Relaxed structures: Pbcn AlTaO4(010) on Pnna BiTaO4(110)

3 cells of AlTaO4(010) on 1 of BiTaO4(110), with [001] along [001]; the film is strained by +4.5% and −2.6% in the plane and −0.3% along its normal. The learned potential PET-MAD placed the film on the substrate, for up to three pairs of terminations. DFT then relaxed up to 6 Å on each side of the interface, with the rest of the substrate held and the rest of the film rigid, and the same atoms of each slab alone.

The interface (24 Al, 16 Bi, 160 O and 40 Ta atoms), relaxed in r2SCAN+rVV10:
240
Lattice="4.963 0 0 0 13.0361 0 0 0 57.6" pbc="T T F"
O 2.699 7.622 7.248
O 1.837 4.82 7.373
Ta 1.718 6.536 8.234
O 0.59 10.861 8.515
Bi 1.26 3.216 8.605
O 4.832 0.602 8.899
Bi 3.981 9.536 8.868
O 0.462 7.761 9.072
O 0.269 4.903 9.467
Ta 0.97 12.399 9.615
O 2.27 0.746 9.82
O 2.769 6.319 9.76
O 2.888 3.443 9.941
O 2.76 11.019 10.295
Ta 3.812 4.973 10.762
O 4.611 9.429 11.005
Bi 3.621 1.362 11.216
O 0.124 12.275 11.269
Bi 1.114 7.976 11.388
O 4.537 6.524 11.748
O 4.842 3.748 11.877
Ta 3.657 10.896 12.054
O 2.443 4.932 12.283
O 2 2.073 12.616
O 2.884 12.613 12.565
O 2.445 9.701 12.894
Ta 1.241 3.767 13.222
O 0.035 10.879 13.474
O 0.438 8.123 13.579
Bi 1.36 0.178 13.911
Bi 3.842 6.696 13.911
O 0.438 5.269 14.244
O 0.035 2.512 14.348
Ta 1.241 9.624 14.601
O 2.446 3.675 14.906
O 2.043 11.361 15.131
O 2.92 0.813 15.232
O 2.517 8.499 15.457
Ta 3.722 2.55 15.762
O 4.928 9.662 16.015
O 4.525 6.905 16.119
Bi 1.121 5.478 16.451
Bi 3.603 11.996 16.451
O 4.525 4.051 16.784
O 4.928 1.295 16.888
Ta 3.722 8.407 17.141
O 2.517 2.458 17.446
O 2.92 10.144 17.671
O 2.043 12.631 17.772
O 2.446 7.281 17.997
Ta 1.241 1.332 18.302
O 0.035 8.444 18.555
O 0.438 5.688 18.659
Bi 3.842 4.261 18.992
Bi 1.36 10.779 18.992
O 0.438 2.834 19.324
O 0.035 0.077 19.429
Ta 1.241 7.189 19.681
O 2.446 1.24 19.986
O 2.043 8.927 20.211
O 2.92 11.414 20.312
O 2.517 6.064 20.538
Ta 3.722 0.115 20.843
O 4.928 7.227 21.095
O 4.525 4.471 21.2
Bi 1.121 3.043 21.532
Bi 3.603 9.562 21.532
O 4.525 1.616 21.864
O 4.928 11.896 21.969
Ta 3.736 6.012 22.208
O 2.517 0.044 22.516
O 2.902 7.712 22.719
O 2.162 10.229 22.923
O 2.404 4.906 23.048
Ta 1.197 11.921 23.398
O 0.405 3.268 23.739
O 4.951 6.057 23.696
Bi 3.818 1.736 24.024
Bi 1.57 8.446 24.251
O 0.427 0.397 24.382
O 0.191 10.646 24.543
Ta 1.238 4.794 24.679
O 2.576 12.051 25.018
O 2.114 6.452 25.421
O 3.294 8.922 25.402
O 2.526 3.647 25.491
Ta 3.637 10.849 25.933
O 4.895 4.728 26.159
O 4.389 1.92 26.386
Bi 3.934 6.819 26.633
Bi 1.093 0.529 26.703
O 4.787 11.932 26.903
Ta 3.551 3.485 27.162
O 2.546 10.489 27.42
O 1.945 2.583 27.715
O 2.926 5.319 27.771
O 0.9 0.665 29.027
O 3.646 7.442 28.955
O 3.915 3.036 29.063
O 0.802 9.403 29.109
O 0.732 5.204 29.174
Al 2.298 10.545 29.178
Al 2.322 6.128 29.305
O 3.683 11.79 29.286
Al 2.224 1.937 29.351
Ta 4.774 8.422 30.273
Ta 4.849 4.158 30.433
Ta 4.77 12.74 30.351
O 3.173 9.611 30.527
O 1.39 11.495 30.526
O 3.194 1.021 30.568
O 1.415 2.887 30.608
O 3.175 5.256 30.609
O 1.421 7.175 30.56
O 0.688 0.722 32.016
O 3.927 3.089 32.035
O 0.65 5.071 32.026
O 3.92 7.413 31.999
O 0.638 9.383 31.955
O 3.926 11.78 32.007
Ta 2.321 1.896 32.238
Ta 2.329 6.3 32.221
Ta 2.284 10.59 32.151
Al 4.769 4.069 33.399
Al 4.767 8.437 33.358
O 3.135 9.43 33.421
O 1.446 11.736 33.431
Al 4.788 12.757 33.373
O 3.165 0.736 33.469
O 1.436 3.064 33.459
O 3.143 5.099 33.459
O 1.419 7.412 33.454
O 0.67 0.74 34.75
O 0.67 5.085 34.75
O 0.67 9.431 34.75
O 3.915 3.061 34.75
Al 2.293 4.074 34.806
O 3.915 7.407 34.75
Al 2.293 8.419 34.806
O 3.915 11.752 34.75
Al 2.293 12.765 34.806
Ta 4.775 1.903 36.009
Ta 4.775 6.248 36.009
Ta 4.775 10.594 36.009
O 3.134 0.726 36.188
O 1.453 3.077 36.188
O 3.134 5.071 36.188
O 1.453 7.423 36.188
O 3.134 9.417 36.188
O 1.453 11.768 36.188
O 0.649 0.911 37.621
O 3.936 2.892 37.62
O 0.649 5.256 37.621
O 3.936 7.237 37.62
O 0.649 9.602 37.621
O 3.936 11.582 37.62
Ta 2.293 4.076 37.796
Ta 2.293 8.421 37.796
Ta 2.293 12.767 37.796
Al 4.776 1.902 39.002
Al 4.776 6.247 39.002
Al 4.776 10.593 39.002
O 3.137 0.881 39.065
O 1.451 2.923 39.066
O 3.137 5.227 39.065
O 1.451 7.269 39.066
O 3.137 9.572 39.065
O 1.451 11.614 39.066
O 0.656 0.881 40.358
Al 2.295 1.903 40.421
O 3.931 2.924 40.356
O 0.656 5.226 40.358
Al 2.295 6.249 40.421
O 3.931 7.269 40.356
O 0.656 9.571 40.358
Al 2.295 10.594 40.421
O 3.931 11.614 40.356
Ta 4.774 4.075 41.627
Ta 4.774 8.421 41.627
Ta 4.774 12.766 41.627
O 3.132 0.914 41.803
O 1.454 2.891 41.802
O 3.132 5.26 41.803
O 1.454 7.237 41.802
O 3.132 9.605 41.803
O 1.454 11.582 41.802
O 0.653 0.725 43.236
O 3.934 3.08 43.236
O 0.653 5.07 43.236
O 3.934 7.425 43.236
O 0.653 9.415 43.236
O 3.934 11.771 43.236
Ta 2.292 1.901 43.414
Ta 2.292 6.247 43.414
Ta 2.292 10.592 43.414
Al 4.775 4.075 44.618
Al 4.775 8.421 44.618
Al 4.775 12.766 44.618
O 3.152 0.742 44.675
O 1.433 3.061 44.673
O 3.152 5.088 44.675
O 1.433 7.407 44.673
O 3.152 9.433 44.675
O 1.433 11.752 44.673
O 0.674 0.741 45.967
O 3.914 3.057 45.966
O 0.674 5.087 45.967
O 3.914 7.403 45.966
O 0.674 9.432 45.967
O 3.914 11.748 45.966
Al 2.295 4.074 46.076
Al 2.295 8.419 46.076
Al 2.295 12.764 46.076
Ta 4.778 1.902 47.179
Ta 4.778 6.247 47.179
Ta 4.778 10.593 47.179
O 1.424 3.091 47.447
O 1.424 7.436 47.447
O 1.424 11.782 47.447
O 3.163 0.707 47.451
O 3.163 5.053 47.451
O 3.163 9.398 47.451
O 0.738 0.943 48.836
O 3.854 2.859 48.838
O 0.738 5.288 48.836
O 3.854 7.205 48.838
O 0.738 9.634 48.836
O 3.854 11.55 48.838
Ta 2.299 4.077 49.172
Ta 2.299 8.422 49.172
Ta 2.299 12.768 49.172
Al 4.78 1.901 50.007
Al 4.78 6.246 50.007
Al 4.78 10.592 50.007
O 3.401 0.758 50.346
O 1.194 3.046 50.344
O 3.401 5.104 50.346
O 1.194 7.391 50.344
O 3.401 9.449 50.346
O 1.194 11.736 50.344

The strained slab of Pbcn AlTaO4(010) alone (24 Al, 96 O and 24 Ta atoms), relaxed in r2SCAN+rVV10:
144
Lattice="4.963 0 0 0 13.0361 0 0 0 34.56" pbc="T T F"
O 0.921 0.751 6.654
O 3.673 3.032 6.653
O 0.921 5.096 6.654
O 3.673 7.378 6.653
O 0.921 9.441 6.654
O 3.673 11.723 6.653
Al 2.297 1.891 6.992
Al 2.297 6.237 6.992
Al 2.297 10.582 6.992
Ta 4.778 4.063 7.82
Ta 4.778 8.409 7.82
Ta 4.778 12.754 7.82
O 3.217 0.934 8.168
O 1.378 2.849 8.168
O 3.217 5.279 8.168
O 1.378 7.194 8.168
O 3.217 9.625 8.168
O 1.378 11.54 8.168
O 0.681 0.7 9.546
O 3.915 3.084 9.546
O 0.682 5.046 9.546
O 3.915 7.429 9.546
O 0.682 9.391 9.546
O 3.915 11.775 9.546
Ta 2.297 1.891 9.814
Ta 2.297 6.237 9.814
Ta 2.298 10.582 9.814
Al 4.78 4.064 10.914
Al 4.78 8.41 10.914
Al 4.78 12.755 10.914
O 3.162 0.733 11.032
O 1.435 3.05 11.032
O 3.162 5.079 11.032
O 1.435 7.395 11.032
O 3.162 9.424 11.032
O 1.435 11.741 11.032
O 0.676 0.73 12.318
O 3.92 3.052 12.318
O 0.676 5.076 12.318
O 3.92 7.397 12.318
O 0.676 9.421 12.318
O 3.92 11.743 12.318
Al 2.299 4.064 12.374
Al 2.299 8.41 12.374
Al 2.299 12.755 12.374
Ta 4.781 1.893 13.577
Ta 4.781 6.239 13.577
Ta 4.781 10.584 13.577
O 3.14 0.717 13.756
O 1.459 3.068 13.756
O 3.14 5.062 13.756
O 1.459 7.413 13.756
O 3.14 9.407 13.756
O 1.459 11.758 13.756
O 0.655 0.902 15.189
O 3.942 2.882 15.188
O 0.655 5.247 15.189
O 3.942 7.228 15.188
O 0.655 9.592 15.189
O 3.942 11.573 15.188
Ta 2.299 4.067 15.364
Ta 2.299 8.412 15.364
Ta 2.299 12.757 15.364
O 3.143 0.872 16.633
Al 4.782 1.893 16.57
O 1.456 2.914 16.634
O 3.143 5.217 16.633
Al 4.782 6.238 16.57
O 1.456 7.259 16.634
O 3.143 9.563 16.633
Al 4.782 10.583 16.57
O 1.456 11.605 16.634
O 0.662 0.871 17.926
O 3.937 2.914 17.924
O 0.662 5.217 17.926
O 3.937 7.26 17.924
O 0.662 9.562 17.926
O 3.937 11.605 17.924
Al 2.3 1.894 17.989
Al 2.3 6.239 17.989
Al 2.3 10.585 17.989
Ta 4.78 4.066 19.195
Ta 4.78 8.411 19.195
Ta 4.78 12.757 19.195
O 3.138 0.905 19.371
O 1.46 2.882 19.37
O 3.138 5.25 19.371
O 1.46 7.227 19.37
O 3.138 9.596 19.371
O 1.46 11.572 19.37
O 0.659 0.715 20.804
O 3.94 3.07 20.804
O 0.659 5.061 20.804
O 3.94 7.416 20.804
O 0.659 9.406 20.804
O 3.94 11.761 20.804
Ta 2.298 1.892 20.982
Ta 2.298 6.237 20.982
Ta 2.298 10.583 20.982
O 3.158 0.733 22.244
O 1.439 3.052 22.241
Al 4.781 4.066 22.186
O 3.158 5.078 22.244
O 1.439 7.397 22.241
Al 4.781 8.411 22.186
O 3.158 9.424 22.244
O 1.439 11.742 22.241
Al 4.781 12.757 22.186
O 0.68 0.732 23.535
O 3.92 3.048 23.534
O 0.68 5.077 23.535
O 3.92 7.393 23.534
O 0.68 9.423 23.535
O 3.92 11.739 23.534
Al 2.301 4.064 23.644
Al 2.301 8.409 23.644
Al 2.301 12.755 23.644
Ta 4.784 1.893 24.747
Ta 4.784 6.238 24.747
Ta 4.784 10.583 24.747
O 3.169 0.698 25.019
O 1.429 3.082 25.015
O 3.169 5.043 25.019
O 1.429 7.427 25.015
O 3.169 9.389 25.019
O 1.429 11.772 25.015
O 0.743 0.933 26.404
O 3.86 2.85 26.405
O 0.743 5.279 26.404
O 3.86 7.195 26.405
O 0.743 9.624 26.404
O 3.86 11.541 26.405
Ta 2.305 4.067 26.74
Ta 2.305 8.413 26.74
Ta 2.305 12.758 26.74
Al 4.786 1.892 27.575
Al 4.786 6.237 27.575
Al 4.786 10.582 27.575
O 3.406 0.749 27.914
O 1.199 3.036 27.912
O 3.406 5.094 27.914
O 1.199 7.382 27.912
O 3.406 9.44 27.914
O 1.199 11.727 27.912

The interface (24 Al, 16 Bi, 160 O and 40 Ta atoms), relaxed in r2SCAN+rVV10:
240
Lattice="4.963 0 0 0 13.0361 0 0 0 57.6" pbc="T T F"
O 0.334 6.961 7.006
O 2.072 4.625 7.702
O 2.77 7.679 7.845
Bi 4.545 8.728 7.872
Ta 1.546 6.361 8.328
O 0.625 11.393 8.481
Bi 1.244 3.184 8.944
O 0.175 4.949 9.525
O 0.463 7.678 9.468
O 2.142 0.594 9.957
Ta 1.276 11.922 10.046
O 2.547 6.124 10.074
O 2.867 3.329 10.255
O 2.461 10.623 10.649
Ta 3.781 5.035 10.972
O 4.802 12.246 11.233
O 4.729 9.516 11.297
Bi 3.473 1.336 11.477
Bi 1.174 8.025 11.56
O 4.954 3.727 12.019
O 4.562 6.509 11.951
Ta 3.732 10.768 12.288
O 2.549 4.847 12.577
O 2.762 12.544 12.683
O 1.992 2.017 12.883
O 2.492 9.656 13.194
Ta 1.241 3.767 13.456
O 0.035 10.879 13.708
O 0.438 8.123 13.813
Bi 1.36 0.178 14.145
Bi 3.842 6.696 14.145
O 0.438 5.269 14.478
O 0.035 2.512 14.582
Ta 1.241 9.624 14.835
O 2.446 3.675 15.14
O 2.043 11.361 15.365
O 2.92 0.813 15.466
O 2.517 8.499 15.691
Ta 3.722 2.55 15.996
O 4.928 9.662 16.249
O 4.525 6.905 16.353
Bi 1.121 5.478 16.686
Bi 3.603 11.996 16.686
O 4.525 4.051 17.018
O 4.928 1.295 17.122
Ta 3.722 8.407 17.375
O 2.517 2.458 17.68
O 2.92 10.144 17.905
O 2.043 12.631 18.006
O 2.446 7.281 18.232
Ta 1.241 1.332 18.536
O 0.035 8.444 18.789
O 0.438 5.688 18.893
Bi 3.842 4.261 19.226
Bi 1.36 10.779 19.226
O 0.438 2.834 19.558
O 0.035 0.077 19.663
Ta 1.241 7.189 19.915
O 2.446 1.24 20.22
O 2.043 8.927 20.445
O 2.92 11.414 20.546
O 2.517 6.064 20.772
Ta 3.722 0.115 21.077
O 4.928 7.227 21.329
O 4.525 4.471 21.434
Bi 1.121 3.043 21.766
Bi 3.603 9.562 21.766
O 4.525 1.616 22.099
O 4.928 11.896 22.203
Ta 3.727 5.953 22.472
O 2.451 0.081 22.732
O 2.953 7.719 23.015
O 2.456 4.887 23.382
O 2.362 10.313 23.359
Ta 1.227 11.967 23.59
O 0.057 6.032 23.882
O 0.426 3.236 23.972
Bi 3.771 1.829 24.342
Bi 1.448 8.179 24.434
O 0.057 10.408 24.4
O 0.141 0.156 24.64
Ta 1.172 4.708 25.059
O 2.34 12.089 25.361
Ta 3.615 10.709 25.603
O 2.055 6.436 25.663
O 2.412 3.575 25.879
O 2.828 9.029 25.939
O 4.421 1.919 26.431
O 4.738 4.736 26.378
Bi 0.747 0.267 27.047
Bi 3.786 6.665 27.107
O 4.523 11.226 27.061
Ta 3.467 3.262 27.622
O 2.263 1.703 27.869
O 2.623 5.239 28.048
O 0.113 3.141 28.6
O 3.096 7.502 29.221
O 0.161 0.628 29.264
O 0.297 9.423 29.317
O 2.921 11.752 29.344
O 0.165 5.466 29.398
Al 1.425 2.051 29.48
O 2.838 3.29 29.52
Al 1.833 6.157 29.539
Al 1.627 10.575 29.699
Ta 4.298 4.187 30.516
Ta 4.234 8.452 30.565
Ta 3.994 12.78 30.567
O 2.482 1.023 30.742
O 0.87 7.275 30.836
O 2.631 5.356 30.899
O 2.595 9.633 30.858
O 0.675 11.515 30.865
O 0.693 2.859 30.955
O 4.927 0.695 32.185
O 0.046 5.081 32.205
O 3.336 7.456 32.239
O 0.018 9.411 32.227
O 3.225 11.802 32.229
O 3.263 3.106 32.253
Ta 1.718 1.953 32.453
Ta 1.714 6.301 32.456
Ta 1.635 10.619 32.493
Al 4.142 4.09 33.6
Al 4.143 8.43 33.62
Al 4.133 12.81 33.599
O 2.499 0.745 33.703
O 0.795 3.076 33.694
O 2.525 5.115 33.705
O 0.806 7.432 33.699
O 2.515 9.453 33.702
O 0.772 11.764 33.712
O 0.032 0.76 34.991
O 3.276 3.082 34.992
Al 1.655 4.095 35.048
O 0.032 5.106 34.991
O 3.276 7.427 34.992
Al 1.655 8.44 35.048
O 0.032 9.451 34.991
O 3.276 11.773 34.992
Al 1.655 12.785 35.048
Ta 4.137 1.923 36.251
Ta 4.137 6.269 36.251
Ta 4.137 10.614 36.251
O 2.496 0.746 36.43
O 0.814 3.098 36.43
O 2.496 5.092 36.43
O 0.814 7.443 36.43
O 2.496 9.437 36.43
O 0.814 11.788 36.43
O 0.011 0.932 37.863
O 3.298 2.912 37.862
O 0.011 5.277 37.863
O 3.298 7.258 37.862
O 0.011 9.622 37.863
O 3.298 11.603 37.862
Ta 1.655 4.097 38.038
Ta 1.655 8.442 38.038
Ta 1.655 12.787 38.038
Al 4.138 1.922 39.244
Al 4.138 6.268 39.244
Al 4.138 10.613 39.244
O 2.499 0.902 39.307
O 0.812 2.944 39.308
O 2.499 5.247 39.307
O 0.812 7.289 39.308
O 2.499 9.593 39.307
O 0.812 11.635 39.308
O 0.018 0.901 40.599
O 3.293 2.944 40.598
O 0.018 5.247 40.599
O 3.293 7.29 40.598
O 0.018 9.592 40.599
O 3.293 11.635 40.598
Al 1.656 1.924 40.663
Al 1.656 6.269 40.663
Al 1.656 10.615 40.663
Ta 4.136 4.096 41.868
Ta 4.136 8.441 41.868
Ta 4.136 12.787 41.868
O 2.494 0.935 42.044
O 0.815 2.912 42.044
O 2.494 5.28 42.044
O 0.815 7.257 42.044
O 2.494 9.626 42.044
O 0.815 11.602 42.044
O 0.015 0.745 43.477
O 3.296 3.1 43.478
O 0.015 5.091 43.477
O 3.296 7.446 43.478
O 0.015 9.436 43.477
O 3.296 11.791 43.478
Ta 1.654 1.922 43.656
Ta 1.654 6.267 43.656
Ta 1.654 10.613 43.656
O 2.514 0.763 44.917
O 0.794 3.082 44.915
Al 4.136 4.096 44.859
O 2.514 5.108 44.917
O 0.794 7.427 44.915
Al 4.136 8.441 44.859
O 2.514 9.454 44.917
O 0.794 11.772 44.915
Al 4.136 12.787 44.859
O 0.036 0.762 46.209
O 3.275 3.078 46.208
O 0.036 5.107 46.209
O 3.275 7.423 46.208
O 0.036 9.453 46.209
O 3.275 11.769 46.208
Al 1.656 4.094 46.317
Al 1.656 8.439 46.317
Al 1.656 12.785 46.317
Ta 4.14 1.923 47.42
Ta 4.14 6.268 47.42
Ta 4.14 10.613 47.42
O 2.525 0.728 47.692
O 0.785 3.112 47.688
O 2.525 5.074 47.692
O 0.785 7.457 47.688
O 2.525 9.419 47.692
O 0.785 11.802 47.688
O 0.099 0.963 49.078
O 3.216 2.88 49.079
O 0.099 5.309 49.078
O 3.216 7.225 49.079
O 0.099 9.654 49.078
O 3.216 11.571 49.079
Ta 1.66 4.097 49.413
Ta 1.66 8.443 49.413
Ta 1.66 12.788 49.413
Al 4.142 1.921 50.249
Al 4.142 6.267 50.249
Al 4.142 10.612 50.249
O 2.762 0.779 50.588
O 0.555 3.066 50.585
O 2.762 5.124 50.588
O 0.555 7.412 50.585
O 2.762 9.47 50.588
O 0.555 11.757 50.585
